Relaxed structures from a DFT study of interstitial H near the interface of Hf0.5Zr0.5O2/SiO2 on Si(001)

They can include metastable forms and reference structures, such as a clean host or a free molecule. Learned potentials proposed many of the starting structures, and made any amorphous part.

A periodic cell (H5Hf17O130Si122Zr16, charge +1), relaxed in r2SCAN:
290
Lattice="10.8885 0 0 0 10.8885 0 1.0861 -0.355 38.0228" pbc="T T T"
O 2.842 2.735 0.113
O 8.317 8.109 0.184
Si 4.021 3.859 0.279
Si 9.446 9.277 0.303
Si 1.587 1.734 0.422
Si 1.997 7.066 0.407
Si 4.098 9.397 0.424
Si 7.192 6.978 0.509
Si 7.494 1.805 0.582
Si 9.17 3.581 0.608
Si 2.823 0.06 1.621
Si 0.234 8.16 1.568
Si 8.467 0.031 1.734
Si 5.661 2.793 1.658
Si 3.026 5.467 1.726
Si 5.626 8.205 1.75
Si 8.303 5.39 1.802
Si 0.096 2.772 1.852
Si 4.263 1.389 2.984
Si 9.775 6.8 3.011
Si 1.527 9.545 3.014
Si 1.554 4.164 3.075
Si 4.339 6.81 3.135
Si 7.023 9.579 3.062
Si 9.78 1.306 3.202
Si 6.919 4.113 3.165
Si 5.621 0.039 4.394
Si 2.922 2.749 4.385
Si 8.344 2.717 4.447
Si 0.21 5.497 4.449
Si 2.91 8.197 4.395
Si 8.397 8.175 4.381
Si 0.252 -0.039 4.505
Si 5.642 5.477 4.543
Si 1.603 1.384 5.8
Si 6.977 1.373 5.791
Si 4.247 4.091 5.81
Si 9.729 4.101 5.784
Si 7.053 6.846 5.817
Si 1.565 6.855 5.791
Si 9.73 9.508 5.805
Si 4.28 9.552 5.774
Si 8.358 0.008 7.123
Si 0.21 2.74 7.143
Si 5.633 2.741 7.147
Si 2.907 5.483 7.144
Si 5.659 8.203 7.149
Si 2.948 0.029 7.17
Si 8.391 5.461 7.174
Si 11.091 8.17 7.172
Si 4.313 1.39 8.534
Si 9.714 1.372 8.486
Si 1.559 4.127 8.503
Si 6.996 4.093 8.508
Si 4.291 6.82 8.503
Si 9.742 6.819 8.548
Si 1.567 9.539 8.51
Si 7.025 9.558 8.516
Si 11.054 -0.009 9.841
Si 2.954 2.796 9.848
Si 5.693 0.037 9.881
Si 8.346 2.719 9.862
Si 5.648 5.458 9.872
Si 11.097 5.456 9.897
Si 2.949 8.191 9.867
Si 8.367 8.19 9.89
Si 1.562 1.391 11.085
Si 9.682 4.096 11.207
Si 1.584 6.834 11.232
Si 6.989 6.829 11.235
Si 4.352 9.547 11.209
Si 7.028 1.371 11.3
Si 4.318 4.116 11.285
Si 9.705 9.55 11.281
Si 2.967 0.097 12.414
Si 11.061 2.668 12.444
Si 2.966 5.527 12.617
Si 8.341 5.476 12.589
Si 5.681 8.195 12.644
Si 11.111 8.189 12.594
Si 8.331 -0.024 12.713
Si 5.68 2.742 12.672
Si 1.53 4.052 13.721
Si 1.67 9.622 13.765
Si 4.283 1.321 13.943
Si 9.789 1.34 13.946
Si 9.734 6.83 13.948
Si 7.016 4.135 14.044
Si 4.255 6.929 14.06
Si 7.001 9.498 14.17
Si 2.63 2.529 15.072
Si 10.944 5.198 15.084
Si 0.565 0.204 15.184
Si 8.736 2.99 15.202
Si 3.281 8.781 15.234
Si 5.854 5.782 15.324
Si 5.093 10.411 15.259
Si 8.24 7.863 15.472
O 1.574 1.41 15.64
O 9.853 4.101 15.709
O 7.062 6.78 15.791
H 0.852 5.827 16.163
O 3.079 3.354 16.405
O 8.182 2.219 16.538
O 11.205 10.265 16.589
H 5.365 -0.043 16.661
O 5.115 5.43 16.739
O 2.489 8.649 16.704
O 8.908 8.124 16.967
Si 1.288 9.368 17.546
Si 2.608 3.401 17.947
O 6.496 3.596 17.942
Si 7.872 2.75 18.028
O 10.031 5.934 17.988
O 1.081 3.991 18.073
Si 5.315 4.68 18.141
Si 9.787 7.525 18.196
O 11.224 8.264 18.253
O 9.241 3.491 18.54
O 2.694 1.913 18.556
Si 10.518 4.519 18.627
O 3.832 4.225 18.655
O 1.98 10.264 18.71
O 7.462 1.535 18.991
O 5.924 5.619 19.323
Si 2.083 0.778 19.505
O 9.007 7.742 19.643
O 0.584 1.301 19.883
O 6.678 10.102 19.994
O 10.765 4.791 20.204
Si 7.549 0.574 20.264
O 9.142 0.271 20.454
Si 6.389 5.231 20.822
O 2.951 0.615 20.863
Si 10.412 1.05 21.046
O 7.849 4.606 21.1
Si 9.217 8.021 21.226
Hf 6.019 8.821 21.309
O 5.323 4.171 21.477
O 6.369 6.695 21.546
O 10.4 8.988 21.56
O 7.098 1.238 21.662
O 3.296 5.774 21.711
Zr 9.758 4.505 21.804
O 10.054 2.433 21.898
O 4.171 8.258 21.964
O 9.372 6.636 22.122
O 7.877 8.606 22.055
O 2.871 3.169 22.19
Si 3.927 4.377 22.228
O 1.573 7.692 22.184
O 11.081 0.312 22.334
Si 3.041 7.193 22.419
O 5.437 10.283 22.595
Hf 3.156 1.06 22.761
Zr 0.706 9.246 23.122
O 11.33 4.835 23.169
O 2.601 9.994 23.301
Zr 7.608 6.651 23.366
Hf 6.606 0.869 23.541
O 4.907 1.943 23.583
O 1.621 1.835 23.764
Hf 10.456 1.574 23.932
O 3.878 4.592 23.895
O 6.488 5.019 23.884
O 8.435 1.984 24.023
O 8.886 4.884 23.975
O 3.353 7.201 24.098
O 5.894 7.614 24.118
Hf 1.872 3.844 24.191
Zr 4.46 9.209 24.15
O 11.489 7.847 24.709
Zr 10.453 6.036 24.773
O 10.626 10.652 24.75
O 8.732 7.454 24.867
O 6.291 10.157 24.909
Hf 5.06 5.935 25.037
O 3.745 0.325 25.117
Zr 7.548 3.618 25.066
O 11.005 3.099 25.272
O 1.404 5.484 25.515
O 6.595 1.69 25.56
Zr 4.553 2.218 25.735
O 2.716 3.033 25.937
O 5.609 4.032 26.015
Hf 2.168 7.332 26.044
O 3.719 8.775 26.087
O 6.713 6.296 26.402
O 3.775 6.034 26.565
O 8.675 9.701 26.624
O 9.809 6.024 26.693
Hf 10.559 10.485 26.788
Zr 6.872 10.629 26.781
O 1.481 0.803 26.898
Hf 8.315 7.559 26.869
O 1.259 9.13 26.925
O 8.017 3.751 26.977
Zr 3.06 10.494 26.962
O 9.934 1.487 27.066
Hf 0.938 2.739 27.161
O 4.716 0.922 27.4
O 6.504 8.822 27.628
Zr 6.498 4.904 27.957
O 1.943 6.92 28.09
O 7.287 1.127 28.229
O 10.394 3.903 28.242
O 9.958 7.843 28.299
O 2.242 3.763 28.371
Hf 8.875 2.474 28.45
Zr 3.389 5.474 28.535
O 4.878 3.712 28.574
O 8.018 6.136 28.635
Hf 9.929 5.788 28.822
O 5.206 6.421 28.941
O 10.633 10.339 28.886
Zr 0.853 8.541 29.01
O 2.766 9.742 28.969
Zr 5.599 1.869 29.27
O 0.879 1.874 29.431
O 7.304 3.449 29.468
Hf 5.759 8.353 29.464
O 5.41 10.51 29.735
O 3.701 1.526 29.95
O 11.326 6.737 30.202
O 9.244 1.846 30.344
Hf 2.302 2.975 30.255
H 1.272 6.186 30.276
O 2.642 5.234 30.409
O 7.381 8.216 30.428
Hf 3.614 10.395 30.613
Zr 10.863 0.469 30.655
O 9.589 4.655 30.816
O 4.417 8.501 30.989
O 11.713 9.29 30.96
O 5.867 2.457 31.321
Zr 7.929 3.226 31.499
O 1.93 0.826 31.663
O 1.063 3.647 31.801
O 3.573 3.457 32.012
Si 7.737 8.391 31.994
Si 10.59 4.488 32.074
O 7.06 4.933 32.143
O 9.209 7.808 32.196
Hf 11.187 7.892 32.346
O 9.901 0.107 32.397
O 2.396 7.229 32.381
O 7.511 9.932 32.396
Si 4.827 2.611 32.567
Zr 2.55 5.179 32.605
O 7.813 1.692 32.728
O 11.234 5.818 32.721
O 6.536 7.588 32.827
O 3.192 9.845 32.789
O 4.2 1.153 32.933
Si 8.423 0.236 33.039
O 4.732 5.97 33.038
Si 2.705 0.479 33.074
Hf 4.071 7.979 33.062
O 9.737 3.605 33.165
Si 6.388 5.944 33.179
O 5.402 3.325 33.911
O 11.153 8.795 34.063
O 1.884 0.787 34.389
O 2.433 5.232 34.543
O 7.192 5.833 34.587
O 8.248 0.063 34.653
Si 9.964 3.446 34.835
O 3.42 7.642 34.909
O 11.493 2.894 35.151
O 8.763 2.517 35.34
O 9.245 7.48 35.319
O 3.46 2.546 35.381
O 9.631 4.927 35.376
Si 1.933 1.957 35.533
Si 5.089 2.803 35.452
Si 10.723 8.176 35.497
O 6.175 1.575 35.576
Si 8.476 6.07 35.575
Si 2.438 6.499 35.564
Si 7.787 1.249 35.659
O 11.813 7.022 35.795
O 5.422 3.815 36.683
O 10.79 9.256 36.721
O 1.857 1.265 36.989
O 2.847 5.923 37.016
O 7.849 6.015 37.064
O 8.124 0.8 37.157
H 5.828 9.608 37.23
H 10.732 3.641 37.294
O 4.098 7.907 37.966

A periodic cell (H5Hf17O130Si122Zr16, charge +1), relaxed in HSE06:
290
Lattice="10.8885 0 0 0 10.8885 0 1.0861 -0.355 38.0228" pbc="T T T"
O 2.839 2.729 0.138
O 8.317 8.11 0.201
Si 4.013 3.855 0.29
Si 9.445 9.276 0.287
Si 1.589 1.727 0.44
Si 1.997 7.078 0.432
Si 4.098 9.404 0.449
Si 7.194 6.98 0.517
Si 7.482 1.807 0.596
Si 9.159 3.576 0.633
Si 2.823 0.064 1.644
Si 0.227 8.168 1.575
Si 8.464 0.026 1.728
Si 5.653 2.797 1.673
Si 3.022 5.465 1.736
Si 8.298 5.393 1.815
Si 5.628 8.203 1.761
Si 0.092 2.768 1.862
Si 4.261 1.393 3
Si 9.774 6.803 3.016
Si 1.521 9.547 3.023
Si 1.55 4.164 3.081
Si 4.339 6.807 3.143
Si 7.025 9.58 3.066
Si 9.774 1.3 3.201
Si 6.913 4.116 3.174
Si 5.622 0.038 4.397
Si 8.341 2.716 4.444
Si 2.917 2.752 4.392
Si 2.907 8.197 4.396
Si 8.396 8.176 4.384
Si 0.246 -0.038 4.51
Si 0.207 5.499 4.45
Si 5.639 5.478 4.553
Si 1.598 1.385 5.801
Si 6.976 1.374 5.79
Si 4.243 4.092 5.814
Si 9.725 4.1 5.78
Si 7.052 6.848 5.818
Si 1.563 6.854 5.79
Si 9.728 9.508 5.807
Si 4.279 9.552 5.772
Si 8.357 0.009 7.12
Si 0.207 2.741 7.139
Si 5.632 2.74 7.144
Si 2.905 5.484 7.142
Si 5.656 8.204 7.145
Si 2.946 0.029 7.165
Si 8.389 5.459 7.17
Si 11.09 8.169 7.169
Si 4.311 1.389 8.529
Si 9.712 1.373 8.48
Si 1.557 4.127 8.496
Si 6.995 4.093 8.501
Si 4.29 6.821 8.497
Si 9.742 6.818 8.542
Si 1.567 9.539 8.503
Si 7.024 9.559 8.509
Si 11.053 -0.009 9.829
Si 2.952 2.797 9.837
Si 5.692 0.036 9.873
Si 8.344 2.719 9.854
Si 5.646 5.458 9.861
Si 11.098 5.456 9.889
Si 2.949 8.193 9.86
Si 8.366 8.19 9.878
Si 1.56 1.391 11.07
Si 9.683 4.097 11.195
Si 1.585 6.834 11.22
Si 6.986 6.828 11.22
Si 4.354 9.545 11.201
Si 7.026 1.37 11.289
Si 4.315 4.117 11.271
Si 9.705 9.55 11.266
Si 2.968 0.1 12.397
Si 11.059 2.666 12.427
Si 2.968 5.529 12.603
Si 8.34 5.478 12.569
Si 5.683 8.191 12.633
Si 11.109 8.189 12.577
Si 8.33 -0.027 12.696
Si 5.676 2.743 12.654
Si 1.53 4.053 13.7
Si 1.673 9.621 13.741
Si 4.281 1.323 13.924
Si 9.787 1.337 13.925
Si 9.731 6.832 13.928
Si 7.017 4.136 14.018
Si 4.261 6.926 14.051
Si 7.005 9.492 14.152
Si 2.626 2.531 15.053
Si 10.935 5.193 15.056
Si 0.567 0.203 15.155
Si 8.729 2.986 15.178
Si 3.287 8.785 15.207
Si 5.097 10.41 15.227
Si 5.865 5.777 15.312
Si 8.243 7.862 15.463
O 1.57 1.411 15.603
O 9.842 4.1 15.669
O 7.065 6.782 15.77
H 0.831 5.815 16.146
O 3.057 3.351 16.393
O 8.174 2.223 16.516
H 5.368 -0.051 16.63
O 11.214 10.268 16.56
O 5.152 5.4 16.732
O 2.503 8.667 16.68
O 8.911 8.113 16.96
Si 1.3 9.378 17.518
Si 2.596 3.408 17.936
Si 7.879 2.733 18.014
O 6.481 3.542 17.96
O 10.047 5.945 18.003
O 1.079 4.01 18.076
Si 5.324 4.653 18.136
Si 9.803 7.535 18.19
O 11.238 8.273 18.221
O 9.234 3.506 18.505
O 2.665 1.925 18.552
O 3.832 4.222 18.633
Si 10.513 4.521 18.628
O 1.98 10.274 18.687
O 7.523 1.508 18.982
O 5.94 5.58 19.322
Si 2.069 0.78 19.494
O 9.05 7.769 19.646
O 11.455 1.277 19.89
O 6.685 10.102 20.003
O 10.734 4.754 20.212
Si 7.554 0.57 20.276
O 9.138 0.258 20.518
O 2.94 0.626 20.847
Si 6.383 5.209 20.83
Si 10.417 1.041 21.073
O 7.837 4.588 21.138
Si 9.229 8.01 21.237
Hf 6.023 8.803 21.302
O 5.298 4.172 21.482
O 6.361 6.677 21.541
O 10.383 8.98 21.64
O 7.074 1.249 21.656
O 3.28 5.786 21.723
Zr 9.75 4.49 21.82
O 10.061 2.422 21.923
O 4.179 8.261 21.965
O 7.874 8.566 22.048
O 9.369 6.611 22.108
O 2.852 3.184 22.199
Si 3.907 4.387 22.233
O 1.584 7.722 22.198
O 11.112 0.315 22.355
Si 3.046 7.209 22.427
O 5.486 10.244 22.613
Hf 3.121 1.074 22.745
O 11.303 4.813 23.191
Zr 0.723 9.257 23.151
Zr 7.61 6.639 23.349
O 2.628 10.005 23.312
Hf 6.597 0.868 23.538
O 4.873 1.904 23.583
O 1.62 1.853 23.785
O 3.871 4.598 23.896
O 6.491 5.016 23.886
Hf 10.462 1.576 23.958
O 8.431 1.984 24.042
O 8.875 4.882 23.982
O 3.362 7.216 24.1
O 5.904 7.604 24.116
Hf 1.866 3.858 24.218
Zr 4.472 9.212 24.16
O 11.478 7.852 24.715
O 10.648 -0.227 24.778
Zr 10.436 6.037 24.779
O 8.727 7.438 24.849
O 6.263 10.172 24.937
Hf 5.078 5.928 25.03
Zr 7.534 3.617 25.073
O 3.733 0.323 25.167
O 11.013 3.088 25.305
O 6.573 1.703 25.544
O 1.395 5.501 25.505
Zr 4.538 2.197 25.736
O 2.718 3.051 25.97
O 5.606 4.027 26.014
Hf 2.156 7.351 26.039
O 3.718 8.776 26.084
O 6.709 6.287 26.413
O 3.765 6.028 26.545
O 8.663 9.728 26.602
O 9.802 6.008 26.675
Hf 10.565 10.466 26.824
Zr 6.876 10.636 26.79
O 1.487 0.795 26.938
Hf 8.325 7.563 26.855
O 1.28 9.132 26.936
O 8.008 3.747 26.978
Zr 3.055 10.482 26.981
O 9.953 1.48 27.109
Hf 0.937 2.731 27.188
O 4.706 0.95 27.416
O 6.518 8.839 27.637
Zr 6.538 4.912 27.963
O 1.955 6.894 28.078
O 7.27 1.147 28.227
O 9.976 7.874 28.184
O 10.401 3.912 28.269
O 2.241 3.767 28.438
Zr 3.429 5.459 28.436
Hf 8.882 2.491 28.463
O 4.894 3.74 28.579
O 8.035 6.157 28.632
Hf 9.968 5.838 28.838
O 5.186 6.424 28.922
O 10.623 10.31 28.915
Zr 0.847 8.499 29.04
O 2.78 9.706 28.972
Zr 5.597 1.877 29.264
O 0.874 1.844 29.454
O 7.307 3.456 29.478
Hf 5.751 8.362 29.463
O 5.397 10.506 29.725
O 3.708 1.52 29.961
O 11.229 6.825 30.183
O 9.239 1.842 30.346
Hf 2.282 2.921 30.275
H 1.751 5.914 30.291
O 2.587 5.382 30.406
O 7.357 8.228 30.448
Hf 3.607 10.384 30.612
Zr 10.845 0.439 30.663
O 9.591 4.636 30.849
O 4.423 8.509 31.004
O 11.752 9.32 30.967
O 5.873 2.46 31.319
Zr 7.935 3.232 31.499
O 1.913 0.846 31.671
O 1.104 3.683 31.808
O 3.615 3.556 31.936
Si 7.716 8.404 32.01
Si 10.608 4.487 32.089
O 7.051 4.92 32.17
O 9.182 7.831 32.217
Hf 11.165 7.863 32.273
O 9.87 0.084 32.38
O 2.41 7.229 32.415
O 7.473 9.942 32.417
Si 4.821 2.664 32.544
O 7.826 1.705 32.723
Zr 2.557 5.208 32.671
O 11.253 5.814 32.733
O 6.523 7.588 32.841
O 3.23 9.884 32.791
O 4.156 1.233 32.926
Si 8.404 0.24 33.039
Si 2.7 0.502 33.075
O 4.731 5.984 33.064
Hf 4.081 7.997 33.078
O 9.782 3.593 33.186
Si 6.387 5.944 33.197
O 5.367 3.354 33.912
O 11.154 8.741 34.027
O 1.882 0.788 34.396
O 2.448 5.247 34.578
O 7.195 5.841 34.601
O 8.241 0.075 34.654
Si 9.98 3.442 34.854
O 3.437 7.658 34.928
O 11.505 2.89 35.186
O 8.781 2.509 35.346
O 9.255 7.467 35.328
O 3.457 2.537 35.398
O 9.627 4.917 35.391
Si 5.081 2.808 35.451
Si 10.732 8.169 35.475
O 6.181 1.595 35.552
Si 1.937 1.942 35.554
Si 8.481 6.067 35.587
Si 2.454 6.527 35.59
Si 7.788 1.26 35.66
O 11.829 7.034 35.814
O 5.412 3.803 36.694
O 10.783 9.247 36.705
O 1.871 1.243 37.003
O 2.859 5.945 37.036
O 7.853 6.016 37.075
O 8.102 0.824 37.165
H 10.709 3.633 37.315
H 5.824 9.615 37.253
O 4.093 7.921 38.001

A periodic cell (H5Hf17O130Si122Zr16, charge +1), relaxed in HSE06:
290
Lattice="10.8885 0 0 0 10.8885 0 1.0861 -0.355 38.0228" pbc="T T T"
O 2.855 2.72 0.134
O 8.322 8.107 0.207
Si 4.018 3.857 0.293
Si 9.451 9.272 0.299
Si 1.601 1.722 0.434
Si 1.99 7.052 0.416
Si 4.094 9.38 0.438
Si 7.209 6.965 0.514
Si 7.492 1.815 0.584
Si 9.172 3.576 0.627
Si 2.828 0.05 1.635
Si 0.232 8.154 1.574
Si 8.46 0.025 1.722
Si 5.66 2.793 1.669
Si 3.018 5.456 1.737
Si 5.63 8.186 1.749
Si 8.309 5.384 1.82
Si 0.101 2.759 1.856
Si 4.267 1.382 2.991
Si 9.78 6.795 3.02
Si 1.526 9.536 3.019
Si 1.551 4.153 3.083
Si 4.34 6.8 3.138
Si 7.023 9.57 3.056
Si 9.774 1.294 3.195
Si 6.919 4.108 3.174
Si 5.624 0.028 4.392
Si 2.922 2.739 4.388
Si 8.345 2.707 4.444
Si 2.911 8.189 4.394
Si 8.397 8.169 4.38
Si 0.211 5.488 4.453
Si 5.64 5.469 4.549
Si 0.247 10.841 4.503
Si 1.6 1.374 5.797
Si 6.979 1.363 5.787
Si 4.246 4.081 5.811
Si 9.728 4.091 5.782
Si 1.567 6.845 5.79
Si 7.053 6.839 5.815
Si 4.281 9.544 5.771
Si 9.73 9.499 5.804
Si 8.359 -0.001 7.119
Si 0.21 2.731 7.138
Si 5.634 2.729 7.142
Si 2.908 5.473 7.141
Si 5.658 8.194 7.145
Si 2.947 0.019 7.164
Si 8.39 5.451 7.169
Si 11.092 8.16 7.167
Si 4.312 1.379 8.528
Si 9.714 1.363 8.48
Si 1.559 4.117 8.496
Si 6.997 4.083 8.5
Si 4.292 6.811 8.497
Si 9.744 6.808 8.541
Si 1.568 9.529 8.502
Si 7.026 9.549 8.509
Si 11.055 -0.02 9.829
Si 2.954 2.787 9.838
Si 5.693 0.026 9.872
Si 8.346 2.709 9.854
Si 5.647 5.447 9.862
Si 11.099 5.445 9.888
Si 2.95 8.182 9.86
Si 8.367 8.179 9.879
Si 1.562 1.38 11.071
Si 9.684 4.087 11.195
Si 1.586 6.823 11.221
Si 6.989 6.817 11.221
Si 4.356 9.534 11.201
Si 7.027 1.36 11.289
Si 4.317 4.107 11.272
Si 9.707 9.539 11.267
Si 2.969 0.089 12.398
Si 11.06 2.655 12.428
Si 2.969 5.519 12.605
Si 8.342 5.466 12.572
Si 5.684 8.18 12.634
Si 11.11 8.177 12.578
Si 8.331 -0.038 12.696
Si 5.678 2.732 12.655
Si 1.53 4.043 13.702
Si 1.674 9.608 13.742
Si 4.282 1.313 13.925
Si 9.788 1.325 13.926
Si 9.732 6.82 13.932
Si 7.019 4.124 14.022
Si 4.262 6.915 14.054
Si 7.007 9.48 14.153
Si 2.625 2.52 15.055
Si 10.936 5.181 15.06
Si 0.567 0.19 15.155
Si 8.731 2.972 15.184
Si 3.29 8.776 15.209
Si 5.1 10.401 15.227
Si 5.866 5.764 15.316
Si 8.244 7.851 15.467
O 1.57 1.398 15.601
O 9.844 4.087 15.674
O 7.065 6.771 15.774
H 0.832 5.802 16.15
O 3.051 3.338 16.397
O 8.178 2.206 16.522
H 5.371 -0.06 16.631
O 11.215 10.257 16.561
O 5.153 5.385 16.734
O 2.509 8.664 16.684
O 8.912 8.104 16.963
Si 1.302 9.37 17.52
Si 2.589 3.395 17.939
Si 7.876 2.719 18.019
O 6.471 3.516 17.955
O 10.046 5.937 18.008
O 1.073 4 18.081
Si 5.32 4.631 18.136
Si 9.806 7.527 18.193
O 11.243 8.261 18.219
O 9.225 3.502 18.508
O 2.655 1.914 18.559
O 3.826 4.208 18.634
Si 10.508 4.512 18.633
O 1.973 10.266 18.695
O 7.533 1.5 19
O 5.938 5.552 19.324
Si 2.059 0.771 19.504
O 9.06 7.767 19.651
O 11.443 1.267 19.899
O 6.682 10.101 20.016
O 10.725 4.74 20.218
Si 7.549 0.569 20.298
O 9.131 0.255 20.559
Si 6.362 5.188 20.839
O 2.929 0.617 20.858
Si 10.419 1.036 21.096
O 7.818 4.574 21.157
Si 9.228 8.002 21.244
Hf 6.012 8.791 21.299
O 5.269 4.157 21.488
O 6.339 6.663 21.537
O 7.056 1.25 21.673
O 3.258 5.771 21.737
O 10.364 8.989 21.665
Zr 9.737 4.479 21.824
O 10.055 2.415 21.945
O 4.165 8.252 21.961
O 7.862 8.542 22.041
O 9.371 6.599 22.108
O 2.822 3.167 22.202
Si 3.877 4.368 22.243
O 1.571 7.72 22.199
O 11.143 0.328 22.373
Si 3.031 7.201 22.427
O 5.503 10.218 22.627
Hf 3.092 1.078 22.758
O 11.287 4.776 23.212
Zr 0.719 9.256 23.162
Zr 7.59 6.624 23.338
O 2.629 9.998 23.322
Hf 6.58 0.861 23.554
O 4.852 1.887 23.592
O 1.624 1.857 23.848
O 3.844 4.57 23.912
O 6.46 5.008 23.864
Hf 10.458 1.584 23.986
O 8.852 4.88 23.975
O 8.42 1.976 24.062
O 3.349 7.202 24.1
O 5.889 7.599 24.109
Zr 4.463 9.196 24.157
Hf 1.846 3.86 24.271
O 11.471 7.854 24.717
O 10.641 -0.224 24.789
Zr 10.417 6.042 24.767
O 8.726 7.453 24.811
Hf 5.052 5.923 25.027
O 6.213 10.174 24.97
Zr 7.511 3.622 25.062
O 3.687 0.352 25.189
O 11.01 3.076 25.361
O 1.379 5.507 25.508
O 6.544 1.705 25.558
Zr 4.517 2.193 25.759
O 5.587 4.032 25.999
Hf 2.136 7.351 26.049
O 2.703 3.093 26.086
O 3.703 8.777 26.078
O 6.718 6.263 26.354
O 9.775 5.983 26.641
O 3.762 6.055 26.57
O 8.629 9.772 26.567
Hf 8.311 7.579 26.811
Hf 10.539 10.456 26.831
Zr 6.832 10.628 26.82
O 1.267 9.137 26.93
O 1.466 0.795 26.964
O 7.998 3.741 26.963
Zr 3.027 10.474 26.978
O 9.951 1.477 27.14
Hf 0.931 2.731 27.252
O 4.702 0.929 27.432
O 6.567 8.776 27.619
Zr 6.512 4.925 27.923
O 1.854 6.842 28.064
O 9.967 7.9 28.076
O 7.254 1.153 28.247
O 10.395 3.918 28.284
Hf 8.866 2.513 28.452
O 4.884 3.68 28.518
Zr 3.364 5.459 28.466
O 8.018 6.185 28.591
O 2.21 3.802 28.678
Hf 9.954 5.876 28.81
O 5.216 6.38 28.848
O 10.552 10.278 28.931
Zr 11.696 8.496 29.049
O 2.746 9.647 28.956
Zr 5.598 1.929 29.242
O 0.852 1.759 29.427
Hf 5.827 8.268 29.444
O 7.286 3.485 29.465
O 5.414 10.332 29.665
O 3.765 1.401 29.999
O 11.043 6.95 30.203
O 9.225 1.877 30.345
Hf 2.267 2.701 30.365
O 3.104 5.864 30.491
O 7.393 8.177 30.5
Hf 3.661 10.252 30.561
Zr 10.783 0.409 30.662
H 3.521 6.732 30.652
O 9.53 4.7 30.821
O 4.4 8.344 30.957
O 0.886 9.374 30.977
O 5.849 2.53 31.31
Zr 7.915 3.28 31.48
O 1.127 3.9 31.596
O 1.853 0.939 31.72
O 3.559 3.567 31.932
Si 10.593 4.581 32.017
Si 7.689 8.447 32.059
O 7.049 4.972 32.174
O 9.154 7.921 32.34
Hf 11.135 7.928 32.282
O 9.803 0.066 32.366
O 7.384 9.998 32.387
Si 4.806 2.729 32.546
O 2.384 7.341 32.513
Zr 2.523 5.303 32.579
O 7.808 1.753 32.71
O 11.221 5.883 32.723
O 3.3 9.932 32.723
O 6.498 7.642 32.904
Si 8.342 0.271 33.021
O 4.165 1.299 32.954
Si 2.733 0.537 33.059
O 9.872 3.598 33.119
O 4.728 6.03 33.074
Si 6.381 5.98 33.216
Hf 4.096 8.031 33.158
O 5.357 3.426 33.909
O 11.164 8.795 34.049
O 1.937 0.758 34.408
O 2.458 5.29 34.504
O 8.194 0.091 34.633
O 7.205 5.86 34.608
Si 10.024 3.45 34.795
O 3.47 7.676 34.984
O 11.538 2.885 35.15
O 8.822 2.514 35.279
O 9.653 4.922 35.331
O 9.274 7.475 35.343
O 3.468 2.563 35.401
Si 5.085 2.858 35.445
O 6.198 1.658 35.532
Si 1.963 1.937 35.544
Si 10.746 8.189 35.48
Si 7.798 1.3 35.635
Si 8.509 6.068 35.577
Si 2.459 6.52 35.575
O 11.844 7.049 35.801
O 5.407 3.836 36.703
O 10.796 9.252 36.723
O 1.883 1.247 36.997
O 2.849 5.914 37.018
O 8.119 0.868 37.138
O 7.9 5.983 37.07
H 5.817 9.59 37.238
H 10.71 3.635 37.303
O 4.09 7.895 37.991
